Relaxed structures from a DFT study of Ge on Ga's site next to a vacancy of Ga in GaN (P63mc)

They can include metastable forms, forms that only their symmetry keeps from distorting, and reference structures, such as a clean host or a free molecule. Many lattices were held, and may come from another functional. Learned potentials proposed many of the starting structures, and made any amorphous part.

A supercell with the defect (76 Ga, 1 Ge and 78 N atoms, net moment 2 μB), relaxed in HSE06:
155
Lattice="11.1438 -2.7574 5.1846 -1.592 -8.2721 10.3692 6.3679 -5.5148 -10.3692" pbc="T T T"
N 7.961 -6.434 -8.42
Ga 6.374 -7.367 -7.778
N 12.516 -7.471 -5.906
N 6.365 -7.357 -5.824
N 9.539 -7.346 -5.824
N 4.787 -4.598 -5.838
Ga 6.367 -9.196 -5.183
Ga 9.555 -9.186 -5.187
Ga 4.773 -6.439 -5.185
Ga 7.948 -6.429 -5.189
Ga 11.111 -6.386 -5.168
N 6.366 -9.194 -3.223
N 9.553 -9.189 -3.232
N 12.736 -9.2 -3.226
N 15.927 -9.207 -3.23
N 4.772 -6.435 -3.233
N 7.952 -6.432 -3.235
N 11.13 -6.425 -3.226
N 3.183 -3.678 -3.243
N 6.365 -3.675 -3.234
N 14.32 -6.431 -2.972
Ga 4.77 -10.121 -2.609
Ga 7.962 -10.109 -2.594
Ga 11.138 -10.119 -2.59
Ga 14.332 -10.115 -2.584
Ga 6.361 -7.353 -2.594
Ga 9.539 -7.351 -2.591
Ga 12.684 -7.377 -2.586
Ga 15.949 -7.386 -2.615
Ga 4.771 -4.597 -2.596
Ga 7.958 -4.594 -2.593
N 6.357 -12.829 -0.612
N 4.784 -10.184 -0.618
N 7.966 -10.105 -0.64
N 11.144 -10.113 -0.64
N 14.327 -10.112 -0.635
N 3.21 -7.363 -0.631
N 6.365 -7.366 -0.639
N 9.551 -7.351 -0.639
N 12.725 -7.36 -0.631
N 4.779 -4.592 -0.643
N 7.96 -4.599 -0.641
N 11.141 -4.592 -0.632
N 3.182 -1.831 -0.645
Ge 4.755 -11.977 -0.027
Ga 11.149 -11.953 0.006
Ga 14.325 -11.953 0.01
Ga 7.984 -11.933 0.006
Ga 6.375 -9.198 0.003
Ga 9.56 -9.188 0.003
Ga 12.735 -9.2 0.01
Ga 4.776 -6.434 0
Ga 7.957 -6.436 0.001
Ga 11.138 -6.429 0.007
Ga 14.326 -6.432 -0.017
Ga 3.185 -3.678 -0.003
Ga 6.37 -3.677 -0.009
Ga 9.548 -3.672 0.008
Ga 1.585 -0.931 -0.004
N 9.549 -14.699 1.94
N 4.788 -11.95 1.878
N 11.143 -11.952 1.946
N 6.372 -3.679 1.942
N 14.332 -11.959 1.957
N 7.964 -11.943 1.954
N 3.19 -9.187 1.954
N 6.369 -9.192 1.952
N 9.554 -9.191 1.953
N 12.737 -9.2 1.959
N 1.594 -6.436 1.952
N 4.782 -6.429 1.955
N 7.962 -6.435 1.954
N 11.146 -6.435 1.957
N 3.187 -3.674 1.954
N 9.551 -3.674 1.956
Ga 6.385 -1.827 2.548
Ga 6.391 -12.874 2.582
Ga 9.563 -12.864 2.593
Ga 4.773 -10.096 2.581
Ga 7.966 -10.104 2.595
Ga 11.145 -10.122 2.605
Ga 14.327 -10.126 2.603
Ga 9.555 -7.354 2.594
Ga 12.738 -7.36 2.591
Ga 3.189 -7.347 2.585
Ga 6.371 -7.348 2.591
Ga 1.598 -4.601 2.591
Ga 4.783 -4.59 2.589
Ga 7.964 -4.591 2.588
Ga 11.138 -4.595 2.601
Ga 3.192 -1.836 2.589
Ga 12.731 -12.88 2.663
N 14.51 -15.683 4.533
N 6.359 -12.861 4.53
N 9.537 -12.85 4.545
N 12.711 -12.779 4.536
N 1.587 -10.099 4.55
N 4.774 -10.115 4.53
N 7.953 -10.102 4.545
N 3.184 -7.353 4.544
N 12.749 -7.367 4.545
N 6.371 -7.348 4.545
N 9.55 -7.348 4.546
N 1.596 -4.595 4.549
N 4.777 -4.6 4.547
N 7.977 -4.588 4.545
N 11.125 -10.089 4.552
N 11.161 -4.629 4.551
Ga 11.165 -11.96 5.175
Ga 14.271 -11.992 5.177
Ga 4.775 -11.946 5.186
Ga 7.954 -11.936 5.181
Ga 3.183 -9.191 5.179
Ga 6.365 -9.187 5.18
Ga 9.549 -9.185 5.186
Ga 12.742 -9.214 5.175
Ga 11.155 -6.454 5.183
Ga 1.591 -6.434 5.183
Ga 4.775 -6.439 5.182
Ga 7.968 -6.43 5.183
Ga 6.389 -3.716 5.203
Ga 9.574 -3.663 5.18
N 7.953 -11.947 7.135
N 11.128 -11.934 7.143
N 3.184 -9.193 7.134
N 6.363 -9.19 7.132
N 9.543 -9.186 7.141
N 1.59 -6.435 7.142
N 4.775 -6.437 7.135
N 7.958 -6.431 7.137
N 11.148 -6.444 7.14
Ga 9.548 -12.855 7.784
Ga 12.726 -12.812 7.765
Ga 1.59 -10.113 7.769
Ga 4.776 -10.109 7.777
Ga 7.955 -10.108 7.775
Ga 11.138 -10.101 7.773
Ga 3.184 -7.355 7.771
Ga 6.368 -7.354 7.776
Ga 9.55 -7.351 7.778
Ga -0.01 -7.345 7.766
N 4.779 -10.107 9.73
N 7.958 -10.111 9.726
N 11.143 -10.106 9.73
N 3.183 -7.351 9.723
N 6.37 -7.354 9.727
N 9.551 -7.351 9.73
Ga 11.137 -11.941 10.374
Ga 3.184 -9.188 10.36
Ga 6.375 -9.188 10.378
Ga 9.548 -9.191 10.363
N 11.141 -11.943 12.333
N 6.379 -9.193 12.328
N 9.554 -9.19 12.31
Ga 7.962 -10.103 13.009
